Relaxed point defects in Mg3N2 (Ia-3)

Each is one defect in a periodic cell, named by the atoms that it adds and removes. Nearby atoms may have rearranged, and its site needn't be the most stable one. Unless it was free, the lattice is the bulk crystal's, which may come from another functional.

One N vacancy (Mg48N31, net moment 1 μB), relaxed in r2SCAN:
79
Lattice="0 0 -9.9319 0 9.9319 0 9.9319 0 0" pbc="T T T"
N 7.446 0.309 -9.929
N 2.475 4.649 -9.924
N 4.958 2.491 -9.615
N 0.003 7.446 -9.622
Mg 3.466 1.122 -8.89
Mg 8.848 1.508 -8.761
Mg 1.042 3.466 -8.81
Mg 6.506 3.804 -8.824
Mg 1.52 6.14 -8.818
Mg 6.086 6.486 -8.768
Mg 3.858 8.392 -8.77
Mg 8.413 8.76 -8.825
Mg 6.14 1.114 -8.412
Mg 3.844 3.924 -8.432
Mg 8.768 6.072 -8.42
Mg 1.171 8.848 -8.424
N 4.649 0.008 -7.457
N 5.312 4.997 -7.461
N 7.449 2.483 -7.449
N 0.316 4.958 -7.441
N 2.483 7.449 -7.449
N 7.449 7.449 -7.449
N 9.585 9.9 -7.437
Mg 1.122 1.042 -6.466
Mg 8.758 3.852 -6.486
Mg 3.795 6.05 -6.474
Mg 6.13 8.826 -6.478
Mg 8.392 1.162 -6.073
Mg 3.924 1.5 -6.088
Mg 6.05 3.458 -6.137
Mg 6.485 6.138 -6.073
Mg 1.108 6.506 -6.128
Mg 8.812 8.411 -6.13
Mg 3.446 8.758 -6.08
Mg 1.5 3.844 -6.008
N 0.008 2.475 -5.282
N 4.963 7.451 -5.275
N 2.491 0.316 -4.974
N 7.451 4.656 -4.969
N 7.438 9.623 -4.961
N 2.471 5.312 -4.935
N 9.927 7.46 -4.657
N 4.997 2.471 -4.619
Mg 3.458 3.795 -3.882
Mg 8.418 6.136 -3.865
Mg 1.512 8.768 -3.86
Mg 6.486 1.164 -3.846
Mg 1.114 1.52 -3.792
Mg 8.826 3.454 -3.802
Mg 3.859 6.485 -3.794
Mg 6.067 8.418 -3.795
Mg 8.761 8.831 -3.452
Mg 3.804 1.108 -3.426
Mg 6.138 3.859 -3.447
Mg 1.164 6.086 -3.445
N 0.309 0.003 -2.485
N 2.483 2.483 -2.483
N 7.449 2.483 -2.483
N 4.656 4.963 -2.48
N 9.623 4.971 -2.494
N 2.483 7.449 -2.483
N 7.449 7.449 -2.483
N 5.275 9.927 -2.472
Mg 8.76 1.107 -1.519
Mg 1.162 3.858 -1.54
Mg 6.136 6.067 -1.514
Mg 3.802 8.812 -1.521
Mg 6.072 1.512 -1.164
Mg 3.852 3.446 -1.174
Mg 8.831 6.48 -1.171
Mg 1.107 8.413 -1.172
Mg 1.508 1.171 -1.084
Mg 8.411 3.802 -1.12
Mg 3.454 6.13 -1.106
Mg 6.48 8.761 -1.101
N 9.9 2.495 -0.347
N 4.971 7.438 -0.309
N 7.46 5.275 -0.005
N 2.495 9.585 -0.031
